Relaxed structures from a DFT study of these cases:
- tricarbonyl(trimethylenemethane)ruthenium adsorbed on a full inhibitor layer of butanethiol (bound by BuSH → C4H9* + S* + ½ H2; 2.7 per nm²) on bare W(110)
- the reaction Ru(tmm)(CO)3 → Ru(tmm)(CO)2* + CO* (Ru(tmm)(CO)3 = tricarbonyl(trimethylenemethane)ruthenium) at a full inhibitor layer of butanethiol (bound by BuSH → C4H9* + S* + ½ H2; 2.7 per nm²) on bare W(110)
- the reaction Ru(tmm)(CO)3 → C7H5O3Ru* + H* (by C-H scission; Ru(tmm)(CO)3 = tricarbonyl(trimethylenemethane)ruthenium) at a full inhibitor layer of butanethiol (bound by BuSH → C4H9* + S* + ½ H2; 2.7 per nm²) on bare W(110)
- the reaction [S]* + Ru(tmm)(CO)3 → [S]Ru(tmm)(CO)2* + CO (Ru(tmm)(CO)3 = tricarbonyl(trimethylenemethane)ruthenium) at a full inhibitor layer of butanethiol (bound by BuSH → C4H9* + S* + ½ H2; 2.7 per nm²) on bare W(110)
- tricarbonyl(trimethylenemethane)ruthenium adsorbed on a full inhibitor layer of butanethiol (bound by BuSH → C4H9* + S* + ½ H2; 2.7 per nm²), less one molecule per cell, on bare W(110)
- the reaction Ru(tmm)(CO)3 → Ru(tmm)(CO)2* + CO* (Ru(tmm)(CO)3 = tricarbonyl(trimethylenemethane)ruthenium) at a full inhibitor layer of butanethiol (bound by BuSH → C4H9* + S* + ½ H2; 2.7 per nm²), less one molecule per cell, on bare W(110)
- the reaction Ru(tmm)(CO)3 → C7H5O3Ru* + H* (by C-H scission; Ru(tmm)(CO)3 = tricarbonyl(trimethylenemethane)ruthenium) at a full inhibitor layer of butanethiol (bound by BuSH → C4H9* + S* + ½ H2; 2.7 per nm²), less one molecule per cell, on bare W(110)
- the reaction [S]* + Ru(tmm)(CO)3 → [S]Ru(tmm)(CO)2* + CO (Ru(tmm)(CO)3 = tricarbonyl(trimethylenemethane)ruthenium) at a full inhibitor layer of butanethiol (bound by BuSH → C4H9* + S* + ½ H2; 2.7 per nm²), less one molecule per cell, on bare W(110)

They can include metastable forms and reference structures, such as a clean host or a free molecule. Learned potentials proposed many of the starting structures, and made any amorphous part.

A slab (C23H42O3RuS4W84), relaxed in r2SCAN+rVV10 with the first 42 atoms held:
157
Lattice="12.9382 0 0 -5.9863 11.47 0 0 0 30" pbc="T T F"
W 3.862 0.273 6
W 11.586 0.819 6
W 6.373 1.365 6
W 1.159 1.912 6
W 8.883 2.458 6
W 3.669 3.004 6
W -1.545 3.55 6
W 6.179 4.096 6
W 0.965 4.643 6
W 8.69 5.189 6
W 3.476 5.735 6
W -1.738 6.281 6
W 5.986 6.827 6
W 0.772 7.374 6
W 8.497 7.92 6
W 3.283 8.466 6
W -1.931 9.012 6
W 5.793 9.558 6
W 0.579 10.104 6
W -4.635 10.651 6
W 3.09 11.197 6
W 0 0 8.235
W 7.724 0.546 8.235
W 2.51 1.092 8.235
W 10.235 1.639 8.235
W 5.021 2.185 8.235
W -0.193 2.731 8.235
W 7.531 3.277 8.235
W 2.317 3.823 8.235
W 10.042 4.37 8.235
W 4.828 4.916 8.235
W -0.386 5.462 8.235
W 7.338 6.008 8.235
W 2.124 6.554 8.235
W -3.09 7.101 8.235
W 4.635 7.647 8.235
W -0.579 8.193 8.235
W 7.145 8.739 8.235
W 1.931 9.285 8.235
W -3.283 9.832 8.235
W 4.441 10.378 8.235
W -0.772 10.924 8.235
W -1.536 3.537 10.411
W 0.576 10.114 10.445
W 3.87 0.267 10.472
W 11.589 0.819 10.472
W 6.368 1.363 10.468
W 1.163 1.906 10.479
W 8.882 2.451 10.476
W 3.67 2.985 10.495
W 6.185 4.108 10.492
W 0.977 4.636 10.462
W 8.703 5.196 10.463
W 3.473 5.752 10.496
W -1.742 6.284 10.491
W 5.968 6.835 10.465
W 0.77 7.369 10.481
W 8.483 7.917 10.482
W 3.268 8.472 10.462
W -1.945 9.005 10.491
W 5.784 9.556 10.476
W -4.628 10.658 10.497
W 3.09 11.203 10.473
W 7.788 0.514 12.646
W -0.197 2.738 12.621
W 7.548 3.241 12.632
W 10.054 4.316 12.59
W 4.78 4.877 12.648
W -0.431 5.448 12.635
W 7.141 8.751 12.639
W 1.917 9.245 12.607
W 4.459 10.407 12.641
W -0.776 10.926 12.62
W 2.579 1.086 12.696
W 10.273 1.63 12.694
W 5.083 2.203 12.722
W 2.344 3.87 12.653
W 7.328 6.06 12.692
W 2.093 6.559 12.709
W -3.118 7.098 12.717
W 4.627 7.704 12.73
W -0.589 8.265 12.651
W -3.34 9.792 12.737
W -5.949 11.444 12.675
C 9.474 0.375 14.393
C 4.386 0.891 14.399
S 1.391 2.452 14.406
S 8.526 4.696 14.381
S 5.642 6.245 14.434
S -1.383 6.824 14.411
C 2.711 7.917 14.432
C -5.067 9.942 14.439
H 10.53 2.36 14.545
H 5.525 2.82 14.615
H 1.6 5.948 14.555
H 2.237 8.928 14.639
H 8.38 0.223 14.654
H 3.32 0.737 14.694
H -2.796 9.888 14.687
H -5.651 10.874 14.714
H 3.966 10.877 14.729
H -1.111 11.38 14.688
H 3.738 8.047 14.834
H 7.217 9.119 14.826
C 10.014 1.546 15.198
C 4.954 2.02 15.24
C 1.952 6.855 15.207
C -3.784 9.944 15.274
H 0.989 7.266 15.522
H 9.176 2.123 15.601
H 4.135 2.603 15.672
H 11.892 0.726 15.801
H 6.772 1.049 15.795
H -3.738 7.853 15.763
H -3.693 10.908 15.784
H 3.557 5.667 16.008
H -0.979 3.214 16.207
C 11.05 1.25 16.266
C 5.959 1.585 16.297
C -3.681 8.81 16.289
H 1.422 4.408 16.429
C 2.664 6.182 16.372
H 6.998 3.48 16.45
H -1.521 8.902 16.455
C 11.534 2.526 16.942
H 5.349 7.669 16.916
H -4.552 8.864 16.948
O 2.226 10.008 16.925
H 6.037 10.002 16.879
H 10.611 0.568 17.001
H 5.468 0.858 16.955
C 6.501 2.756 17.101
C 1.744 5.21 17.098
H 3.004 6.964 17.059
C -2.4 8.906 17.105
H 10.709 3.04 17.442
H 0.848 5.717 17.467
H 5.694 3.279 17.622
H -0.635 2.316 17.687
C 3.021 9.728 17.703
H -2.382 9.827 17.695
H -2.307 8.063 17.791
H 7.222 2.423 17.85
H 2.248 4.754 17.952
C 5.466 7.676 17.993
C 6.163 9.975 17.955
H 6.66 10.831 18.397
H 5.393 6.711 18.481
C 6.262 8.698 18.593
Ru 4.322 9.313 19.039
C 6.256 8.73 20.02
C 4.046 10.914 20.046
C 3.186 8.158 20.061
H 6.75 9.55 20.527
O 9.914 0.415 20.64
H 6.204 7.795 20.563
O 2.537 7.437 20.666

A slab (C23H42O3RuS4W84), relaxed in r2SCAN+rVV10 with the first 42 atoms held:
157
Lattice="12.9382 0 0 -5.9863 11.47 0 0 0 30" pbc="T T F"
W 3.862 0.273 6
W 11.586 0.819 6
W 6.373 1.365 6
W 1.159 1.912 6
W 8.883 2.458 6
W 3.669 3.004 6
W -1.545 3.55 6
W 6.179 4.096 6
W 0.965 4.643 6
W 8.69 5.189 6
W 3.476 5.735 6
W -1.738 6.281 6
W 5.986 6.827 6
W 0.772 7.374 6
W 8.497 7.92 6
W 3.283 8.466 6
W -1.931 9.012 6
W 5.793 9.558 6
W 0.579 10.104 6
W -4.635 10.651 6
W 3.09 11.197 6
W 0 0 8.235
W 7.724 0.546 8.235
W 2.51 1.092 8.235
W 10.235 1.639 8.235
W 5.021 2.185 8.235
W -0.193 2.731 8.235
W 7.531 3.277 8.235
W 2.317 3.823 8.235
W 10.042 4.37 8.235
W 4.828 4.916 8.235
W -0.386 5.462 8.235
W 7.338 6.008 8.235
W 2.124 6.554 8.235
W -3.09 7.101 8.235
W 4.635 7.647 8.235
W -0.579 8.193 8.235
W 7.145 8.739 8.235
W 1.931 9.285 8.235
W -3.283 9.832 8.235
W 4.441 10.378 8.235
W -0.772 10.924 8.235
W -1.545 3.549 10.403
W 0.583 10.109 10.44
W 3.879 0.264 10.459
W 11.593 0.821 10.481
W 6.37 1.36 10.463
W 1.161 1.899 10.47
W 8.883 2.453 10.473
W 3.667 2.989 10.496
W 6.182 4.109 10.495
W 0.98 4.634 10.466
W 8.699 5.199 10.465
W 3.469 5.743 10.504
W -1.744 6.287 10.485
W 5.966 6.834 10.467
W 0.773 7.365 10.481
W 8.482 7.922 10.482
W 3.272 8.469 10.463
W -1.942 9.006 10.487
W 5.791 9.568 10.484
W -4.631 10.667 10.507
W 3.097 11.201 10.475
W 7.793 0.509 12.637
W -0.233 2.783 12.59
W 7.546 3.238 12.621
W 10.041 4.327 12.602
W -0.437 5.45 12.636
W 7.146 8.752 12.628
W 1.924 9.236 12.604
W -0.765 10.918 12.614
W 0.079 0.03 12.74
W 2.634 1.078 12.661
W 10.261 1.638 12.689
W 5.089 2.188 12.732
W 2.315 3.824 12.668
W 4.756 4.863 12.651
W 7.328 6.062 12.701
W 2.096 6.552 12.714
W -3.112 7.109 12.704
W 4.633 7.705 12.733
W -0.586 8.259 12.65
W -3.328 9.801 12.735
W 4.48 10.422 12.652
C 9.453 0.378 14.384
C 4.489 0.863 14.444
S 1.17 2.049 14.365
S 8.49 4.666 14.39
S 5.628 6.232 14.425
S -1.394 6.822 14.414
C 2.715 7.912 14.435
C -5.049 9.91 14.437
H 1.539 5.973 14.527
H 8.354 0.235 14.648
H 10.55 2.331 14.578
H 5.601 2.816 14.602
H 2.244 8.926 14.642
H -2.782 9.887 14.688
H 7.267 10.81 14.731
H 3.933 10.871 14.717
H -1.053 11.314 14.672
H 3.447 0.777 14.802
H 3.741 8.034 14.841
H 7.254 9.065 14.808
C 10.007 1.528 15.212
C 5.217 1.926 15.249
C 1.948 6.848 15.195
C -3.77 9.947 15.273
H 1.002 7.272 15.544
H 6.158 1.52 15.63
H 9.179 2.117 15.617
H 11.834 0.609 15.822
H -3.727 7.869 15.815
H -3.695 10.925 15.759
H 3.543 3.097 15.89
H 3.531 5.583 15.902
C 11.016 1.17 16.288
C 4.398 2.59 16.349
H -0.922 3.091 16.271
H 1.354 4.372 16.261
C 2.66 6.099 16.312
C -3.662 8.84 16.315
H 5.656 4.345 16.518
H -1.501 8.903 16.463
H 5.631 8.118 16.677
H 10.533 0.501 17.008
H 3.991 1.805 16.998
C 11.557 2.407 16.99
C 1.718 5.11 16.983
H 3.037 6.83 17.035
H -4.527 8.916 16.979
O 2.422 10.042 17.039
C -2.374 8.95 17.118
C 5.234 3.568 17.161
H 0.846 5.618 17.404
H 6.2 10.372 17.438
H 10.756 2.949 17.5
H -0.623 2.145 17.732
H 6.065 3.057 17.655
C 5.692 7.782 17.706
H -2.336 9.895 17.668
H 2.213 4.569 17.791
H 5.658 6.708 17.846
H -2.29 8.136 17.84
C 3.156 9.635 17.821
H 4.634 4.056 17.932
C 6.244 10.002 18.454
C 6.381 8.593 18.659
Ru 4.379 8.94 19.113
H 6.647 10.683 19.194
C 3.282 7.477 19.675
O 2.668 6.574 20.015
C 6.281 8.162 20.017
H 6.259 7.1 20.227
C 3.914 10.143 20.528
H 6.685 8.795 20.798
O 3.679 10.87 21.379

A slab (C23H42O3RuS4W84), relaxed in r2SCAN+rVV10 with the first 42 atoms held:
157
Lattice="12.9382 0 0 -5.9863 11.47 0 0 0 30" pbc="T T F"
W 3.862 0.273 6
W 11.586 0.819 6
W 6.373 1.365 6
W 1.159 1.912 6
W 8.883 2.458 6
W 3.669 3.004 6
W -1.545 3.55 6
W 6.179 4.096 6
W 0.965 4.643 6
W 8.69 5.189 6
W 3.476 5.735 6
W -1.738 6.281 6
W 5.986 6.827 6
W 0.772 7.374 6
W 8.497 7.92 6
W 3.283 8.466 6
W -1.931 9.012 6
W 5.793 9.558 6
W 0.579 10.104 6
W -4.635 10.651 6
W 3.09 11.197 6
W 0 0 8.235
W 7.724 0.546 8.235
W 2.51 1.092 8.235
W 10.235 1.639 8.235
W 5.021 2.185 8.235
W -0.193 2.731 8.235
W 7.531 3.277 8.235
W 2.317 3.823 8.235
W 10.042 4.37 8.235
W 4.828 4.916 8.235
W -0.386 5.462 8.235
W 7.338 6.008 8.235
W 2.124 6.554 8.235
W -3.09 7.101 8.235
W 4.635 7.647 8.235
W -0.579 8.193 8.235
W 7.145 8.739 8.235
W 1.931 9.285 8.235
W -3.283 9.832 8.235
W 4.441 10.378 8.235
W -0.772 10.924 8.235
W -1.537 3.563 10.42
W 0.99 4.634 10.443
W 5.977 6.823 10.448
W 3.272 8.475 10.426
W 3.877 0.268 10.483
W 11.586 0.829 10.478
W 6.364 1.358 10.461
W 1.165 1.899 10.473
W 8.899 2.464 10.479
W 3.676 2.995 10.499
W 6.185 4.11 10.496
W 8.712 5.182 10.469
W 3.48 5.737 10.502
W -1.731 6.29 10.475
W 0.774 7.389 10.494
W 8.476 7.926 10.458
W -1.937 9.016 10.486
W 5.788 9.572 10.467
W 0.578 10.093 10.488
W -4.633 10.665 10.507
W 3.087 11.194 10.477
W 7.78 0.539 12.626
W -0.177 2.774 12.595
W 7.535 3.229 12.619
W -0.342 5.427 12.619
W -3.113 7.161 12.62
W 4.639 7.748 12.633
W 7.127 8.716 12.599
W 4.412 10.405 12.639
W -0.803 10.933 12.627
W 2.591 1.123 12.702
W 10.271 1.67 12.671
W 5.055 2.207 12.737
W 2.324 3.871 12.689
W 10.059 4.378 12.692
W 4.787 4.938 12.684
W 7.385 6.017 12.697
W 2.132 6.511 12.662
W -0.608 8.196 12.744
W -3.341 9.79 12.727
W -5.956 11.451 12.732
W 1.851 9.231 12.768
H 2.981 7.897 13.694
C 9.463 0.401 14.323
S 0.848 1.593 14.382
S 8.371 4.533 14.426
S -1.668 6.393 14.367
S 5.791 6.596 14.399
C -5.134 9.843 14.42
C 4.392 0.922 14.454
C 2.832 5.048 14.528
H 8.364 0.272 14.591
H 10.66 2.257 14.648
H 5.519 2.875 14.588
H -0.227 8.442 14.626
C 0.682 9.159 14.552
H 3.933 10.871 14.627
H 2.446 6.105 14.71
H 7.123 9.016 14.733
H 7.196 10.73 14.732
H -1.111 11.421 14.739
H 3.333 0.774 14.763
H 3.91 5.17 14.783
H -2.914 9.656 14.804
C 10.032 1.487 15.227
C 4.99 2.072 15.247
C -3.911 9.772 15.338
H 2.344 3.144 15.43
H 9.212 2.104 15.605
H 6.911 1.288 15.741
H 4.19 2.648 15.706
C 2.229 4.203 15.669
H 1.149 4.369 15.709
H 8.72 7.682 15.724
C 0.592 9.813 15.823
H 11.725 0.382 15.947
H -3.804 10.716 15.885
H 2.703 10.302 16.065
C 6.048 1.699 16.274
C -4.047 8.593 16.309
H -1.394 9.072 16.282
C 10.925 1.004 16.361
H -0.828 2.812 16.514
H 6.767 3.731 16.553
C 1.748 10.251 16.563
C -0.517 9.539 16.71
H 6.785 8.889 16.819
H 5.65 0.89 16.891
H 3.951 4.48 16.942
H -3.114 8.441 16.853
H 10.328 0.356 17.012
C 2.862 4.411 17.046
O 4.147 7.515 16.986
C 3.01 7.679 16.988
Ru 1.177 8.223 17.122
C 11.507 2.164 17.154
C 6.459 2.871 17.152
C 0.246 6.54 17.244
C 7.758 8.802 17.308
O -0.313 5.557 17.444
H 1.602 10.961 17.369
H 2.544 5.365 17.466
H -0.713 10.235 17.519
H 2.833 2.316 17.626
H 10.716 2.779 17.59
H 7.297 2.6 17.797
H 5.634 3.184 17.796
H -5.019 9.706 17.901
H -0.796 1.808 17.966
C 2.487 3.286 18.001
H 7.694 7.957 17.994
H 1.403 3.224 18.115
H 2.922 3.437 18.99
C 1.189 8.538 18.972
O 1.195 8.772 20.095

A slab (C23H42O3RuS4W84), relaxed in r2SCAN+rVV10 with the first 42 atoms held:
157
Lattice="12.9382 0 0 -5.9863 11.47 0 0 0 30" pbc="T T F"
W 3.862 0.273 6
W 11.586 0.819 6
W 6.373 1.365 6
W 1.159 1.912 6
W 8.883 2.458 6
W 3.669 3.004 6
W -1.545 3.55 6
W 6.179 4.096 6
W 0.965 4.643 6
W 8.69 5.189 6
W 3.476 5.735 6
W -1.738 6.281 6
W 5.986 6.827 6
W 0.772 7.374 6
W 8.497 7.92 6
W 3.283 8.466 6
W -1.931 9.012 6
W 5.793 9.558 6
W 0.579 10.104 6
W -4.635 10.651 6
W 3.09 11.197 6
W 0 0 8.235
W 7.724 0.546 8.235
W 2.51 1.092 8.235
W 10.235 1.639 8.235
W 5.021 2.185 8.235
W -0.193 2.731 8.235
W 7.531 3.277 8.235
W 2.317 3.823 8.235
W 10.042 4.37 8.235
W 4.828 4.916 8.235
W -0.386 5.462 8.235
W 7.338 6.008 8.235
W 2.124 6.554 8.235
W -3.09 7.101 8.235
W 4.635 7.647 8.235
W -0.579 8.193 8.235
W 7.145 8.739 8.235
W 1.931 9.285 8.235
W -3.283 9.832 8.235
W 4.441 10.378 8.235
W -0.772 10.924 8.235
W -1.54 3.558 10.423
W 0.992 4.629 10.443
W 8.469 7.915 10.445
W 3.266 8.479 10.417
W 3.883 0.276 10.467
W 11.587 0.824 10.486
W 6.363 1.362 10.46
W 1.163 1.895 10.476
W 8.897 2.467 10.478
W 3.675 2.995 10.503
W 6.181 4.113 10.498
W 8.711 5.183 10.472
W 3.48 5.735 10.502
W -1.729 6.284 10.476
W 5.985 6.838 10.457
W 0.771 7.384 10.491
W -1.939 9.012 10.48
W 5.794 9.565 10.488
W 0.576 10.093 10.485
W -4.645 10.652 10.504
W 3.086 11.198 10.475
W 7.771 0.546 12.622
W -0.187 2.763 12.598
W 7.528 3.237 12.621
W -0.338 5.414 12.62
W -3.132 7.176 12.621
W 4.606 7.767 12.613
W -3.299 9.791 12.61
W 4.377 10.418 12.629
W -0.779 10.932 12.635
W 2.593 1.088 12.703
W 10.26 1.676 12.685
W 5.047 2.204 12.738
W 2.328 3.862 12.693
W 10.053 4.387 12.689
W 4.786 4.954 12.683
W 7.381 6.027 12.687
W 2.131 6.511 12.659
W -0.618 8.185 12.743
W -5.933 11.412 12.741
W 7.117 8.742 12.753
W 1.84 9.235 12.759
H 2.961 7.9 13.696
C 9.448 0.415 14.34
S 0.886 1.627 14.372
S 8.36 4.549 14.425
S -1.676 6.374 14.354
S 5.836 6.74 14.381
C 4.379 0.91 14.457
C 2.856 5.047 14.525
C 0.615 9.193 14.509
H 8.348 0.29 14.597
H 10.644 2.28 14.631
H 5.491 2.877 14.58
H -0.267 8.438 14.603
H 2.471 6.107 14.693
C 7.265 9.832 14.676
H 3.913 10.888 14.65
H -1.113 11.419 14.746
H 3.322 0.744 14.77
H 3.94 5.173 14.776
H -3.459 9.751 14.817
H 6.92 10.902 14.755
C 10.007 1.519 15.222
C 4.965 2.072 15.243
H 6.438 9.358 15.221
H 2.347 3.168 15.474
C -4.373 9.714 15.476
H 9.185 2.147 15.578
H 8.467 7.573 15.627
H 6.89 1.308 15.749
H 4.159 2.647 15.694
C 2.247 4.233 15.688
H 1.17 4.415 15.721
C 0.499 9.832 15.791
H 11.701 0.445 15.996
H 2.603 10.329 16.07
H -4.234 10.583 16.137
H -1.506 9.097 16.202
C 6.025 1.723 16.275
C -4.295 8.425 16.292
C 10.895 1.078 16.377
H -0.857 2.889 16.475
H 6.724 3.767 16.521
C 1.64 10.273 16.552
H -3.283 8.302 16.685
C -0.63 9.552 16.652
H 5.631 0.923 16.907
O 4.048 7.596 16.924
H 10.294 0.45 17.045
H 3.967 4.533 16.959
C 2.906 7.729 16.956
C 11.467 2.269 17.132
C 6.43 2.912 17.133
C 2.878 4.466 17.062
Ru 1.069 8.241 17.103
H 6.618 8.434 17.112
C 0.166 6.546 17.237
H 1.479 10.98 17.358
H 10.671 2.903 17.531
H 2.556 5.424 17.466
O -0.365 5.55 17.453
C 7.654 8.395 17.452
H -0.838 10.247 17.459
H 2.842 2.379 17.676
H 7.278 2.658 17.774
H 5.609 3.224 17.781
H -0.848 1.944 17.967
C 2.502 3.356 18.035
H 7.769 7.474 18.026
H 7.819 9.236 18.131
H 1.417 3.3 18.154
H 2.939 3.523 19.021
C 1.064 8.552 18.954
O 1.065 8.775 20.08

A slab (C16H36S4W84), relaxed in r2SCAN+rVV10 with the first 42 atoms held:
140
Lattice="12.9382 0 0 -5.9863 11.47 0 0 0 25" pbc="T T F"
W 3.862 0.273 6
W 11.586 0.819 6
W 6.373 1.365 6
W 1.159 1.912 6
W 8.883 2.458 6
W 3.669 3.004 6
W -1.545 3.55 6
W 6.179 4.096 6
W 0.965 4.643 6
W 8.69 5.189 6
W 3.476 5.735 6
W -1.738 6.281 6
W 5.986 6.827 6
W 0.772 7.374 6
W 8.497 7.92 6
W 3.283 8.466 6
W -1.931 9.012 6
W 5.793 9.558 6
W 0.579 10.104 6
W -4.635 10.651 6
W 3.09 11.197 6
W 0 0 8.235
W 7.724 0.546 8.235
W 2.51 1.092 8.235
W 10.235 1.639 8.235
W 5.021 2.185 8.235
W -0.193 2.731 8.235
W 7.531 3.277 8.235
W 2.317 3.823 8.235
W 10.042 4.37 8.235
W 4.828 4.916 8.235
W -0.386 5.462 8.235
W 7.338 6.008 8.235
W 2.124 6.554 8.235
W -3.09 7.101 8.235
W 4.635 7.647 8.235
W -0.579 8.193 8.235
W 7.145 8.739 8.235
W 1.931 9.285 8.235
W -3.283 9.832 8.235
W 4.441 10.378 8.235
W -0.772 10.924 8.235
W -1.546 3.553 10.403
W 3.879 0.262 10.465
W 11.592 0.822 10.485
W 6.372 1.357 10.466
W 1.166 1.91 10.471
W 8.881 2.452 10.476
W 3.668 2.978 10.485
W 6.185 4.106 10.491
W 0.978 4.634 10.476
W 8.697 5.197 10.467
W 3.463 5.725 10.499
W -1.742 6.288 10.491
W 5.968 6.835 10.454
W 0.766 7.366 10.47
W 8.485 7.923 10.475
W 3.266 8.47 10.457
W -1.941 9.01 10.488
W 5.791 9.573 10.477
W 0.587 10.098 10.455
W -4.632 10.671 10.511
W 3.103 11.206 10.474
W 7.775 0.517 12.641
W -0.23 2.793 12.584
W 7.541 3.232 12.638
W 10.038 4.325 12.607
W 4.795 4.876 12.614
W 7.153 8.746 12.605
W 1.918 9.203 12.591
W -0.77 10.926 12.63
W 0.07 0.037 12.742
W 2.625 1.105 12.669
W 10.259 1.623 12.686
W 5.068 2.207 12.723
W -0.447 5.456 12.652
W 7.348 6.053 12.702
W 2.125 6.525 12.677
W -3.106 7.12 12.703
W 4.64 7.697 12.667
W -0.557 8.257 12.674
W -3.323 9.793 12.73
W 4.44 10.373 12.653
W 2.283 3.873 12.776
C 9.447 0.331 14.365
C 4.38 0.897 14.417
S 1.045 1.876 14.372
S 8.479 4.648 14.403
S 5.585 6.312 14.412
S -1.405 6.856 14.426
C -5.064 9.888 14.42
H 8.345 0.194 14.625
H 10.597 2.237 14.629
H 5.528 2.815 14.648
H 3.326 0.727 14.72
C 2.352 5.171 14.688
H 2.397 6.324 14.65
H -2.804 9.772 14.706
H 3.907 10.81 14.691
H 7.267 10.784 14.735
H -1.108 11.385 14.69
H 7.217 9.045 14.756
H 3.345 5.016 15.127
C 10.009 1.45 15.232
C 4.956 2.021 15.265
H 0.312 4.715 15.317
C -3.795 9.862 15.275
H 9.186 2.051 15.63
H 4.137 2.602 15.7
H 6.764 1.033 15.823
C 1.299 4.883 15.766
H -4.01 7.784 15.771
H -3.691 10.824 15.789
H 11.78 0.44 15.885
C 10.964 1.015 16.334
C 5.951 1.569 16.326
H 1.56 3.947 16.272
H 0.935 6.933 16.276
C -3.791 8.721 16.293
H -0.894 2.888 16.438
H 7.005 3.452 16.502
H -2.785 8.616 16.708
C 1.181 6.001 16.798
H 10.427 0.333 17.003
H 5.449 0.841 16.974
H 7.12 9.035 17.024
C 11.515 2.205 17.105
C 6.496 2.729 17.144
H 2.156 6.16 17.275
H -0.861 5.579 17.375
C 8.139 8.958 17.411
H 10.711 2.768 17.586
H 5.691 3.256 17.662
C 0.118 5.704 17.846
H -0.723 1.887 17.88
H 7.207 2.383 17.895
H -4.577 9.88 17.954
H 8.157 8.135 18.125
H 0.344 4.781 18.388
H 0.037 6.51 18.578

A slab (C23H42O3RuS4W84), relaxed in r2SCAN+rVV10 with the first 42 atoms held:
157
Lattice="12.9382 0 0 -5.9863 11.47 0 0 0 30" pbc="T T F"
W 3.862 0.273 6
W 11.586 0.819 6
W 6.373 1.365 6
W 1.159 1.912 6
W 8.883 2.458 6
W 3.669 3.004 6
W -1.545 3.55 6
W 6.179 4.096 6
W 0.965 4.643 6
W 8.69 5.189 6
W 3.476 5.735 6
W -1.738 6.281 6
W 5.986 6.827 6
W 0.772 7.374 6
W 8.497 7.92 6
W 3.283 8.466 6
W -1.931 9.012 6
W 5.793 9.558 6
W 0.579 10.104 6
W -4.635 10.651 6
W 3.09 11.197 6
W 0 0 8.235
W 7.724 0.546 8.235
W 2.51 1.092 8.235
W 10.235 1.639 8.235
W 5.021 2.185 8.235
W -0.193 2.731 8.235
W 7.531 3.277 8.235
W 2.317 3.823 8.235
W 10.042 4.37 8.235
W 4.828 4.916 8.235
W -0.386 5.462 8.235
W 7.338 6.008 8.235
W 2.124 6.554 8.235
W -3.09 7.101 8.235
W 4.635 7.647 8.235
W -0.579 8.193 8.235
W 7.145 8.739 8.235
W 1.931 9.285 8.235
W -3.283 9.832 8.235
W 4.441 10.378 8.235
W -0.772 10.924 8.235
W -1.536 3.535 10.429
W 0.962 4.614 10.44
W 3.25 8.48 10.441
W 3.862 0.269 10.477
W 11.589 0.819 10.473
W 6.36 1.365 10.459
W 1.172 1.919 10.497
W 8.889 2.455 10.476
W 3.676 2.983 10.504
W 6.192 4.108 10.483
W 8.71 5.182 10.46
W 3.472 5.729 10.491
W -1.742 6.273 10.486
W 5.973 6.844 10.459
W 0.763 7.374 10.473
W 8.473 7.918 10.493
W -1.949 9.007 10.485
W 5.789 9.556 10.479
W 0.571 10.105 10.454
W -4.631 10.658 10.506
W 3.081 11.198 10.465
W 7.764 0.528 12.61
W 7.541 3.242 12.636
W 10.066 4.317 12.645
W 4.87 4.915 12.605
W -0.397 5.419 12.637
W 2.076 6.556 12.607
W -0.608 8.244 12.645
W 4.4 10.394 12.618
W -0.804 10.909 12.617
W 2.555 1.114 12.747
W 10.289 1.618 12.702
W 5.078 2.178 12.703
W -0.175 2.709 12.651
W 7.398 5.986 12.694
W -3.089 7.117 12.687
W 4.595 7.732 12.664
W 7.106 8.7 12.687
W 1.881 9.223 12.695
W 6.976 11.416 12.66
W 2.35 3.903 12.786
W -3.369 9.779 12.769
C 9.4 0.322 14.312
C 3.319 4.74 14.298
C 4.384 0.865 14.373
S 8.464 4.587 14.429
S -1.403 6.747 14.404
S 6.105 7.069 14.411
S 1.345 2.467 14.511
C 2.567 7.779 14.468
C -5.064 10.044 14.462
H 8.289 0.299 14.582
H 5.561 2.756 14.64
H 3.765 10.746 14.586
H 3.315 0.724 14.687
H 10.708 2.1 14.653
H -2.795 9.863 14.691
H -5.585 11.02 14.701
H -1.141 11.336 14.661
H 2.115 6.799 14.757
H 3.609 7.72 14.832
H 1.706 9.82 14.831
H 7.19 9.288 14.894
C 10.102 1.301 15.23
C 4.974 1.966 15.242
O 3.877 5.049 15.308
C 1.834 8.815 15.325
C -3.778 9.987 15.285
H 0.806 8.477 15.478
H 4.167 2.54 15.699
H 6.702 0.836 15.752
H 9.373 1.928 15.753
H -3.862 7.901 15.8
H -3.62 10.946 15.785
H 5.257 11.055 15.848
H 12.048 1.1 16.137
C 11.077 0.613 16.191
C 5.956 1.442 16.281
C -3.739 8.861 16.312
H 7.191 3.214 16.445
H -1.578 8.816 16.447
H 2.169 5.683 16.543
H 3.491 9.525 16.522
C -0.754 3.463 16.732
O -1.844 3.831 16.69
C 2.522 9.037 16.673
H 5.407 0.756 16.937
Ru 1.064 3.072 17.028
H -4.598 8.987 16.979
C 6.64 2.529 17.094
H 2.741 8.05 17.093
C -2.445 8.889 17.111
H 3.817 3.945 17.251
C 1.48 5.284 17.272
H 1.444 10.829 17.265
C 1.041 1.26 17.524
H 0.591 5.869 17.481
C 10.571 0.61 17.626
C 1.658 9.827 17.643
H 9.57 0.181 17.689
H 5.917 3.117 17.661
H -2.362 9.818 17.681
H 7.348 2.096 17.804
H -2.396 8.055 17.812
H 0.7 9.325 17.802
C 3.08 3.57 17.946
O 1.034 0.189 17.958
H 10.522 1.624 18.026
H 11.23 0.024 18.269
C 1.988 4.423 18.291
H 2.146 9.933 18.613
H 3.42 2.851 18.683
C 0.968 3.784 19.074
H 0.063 4.334 19.303
H 1.261 3.04 19.805
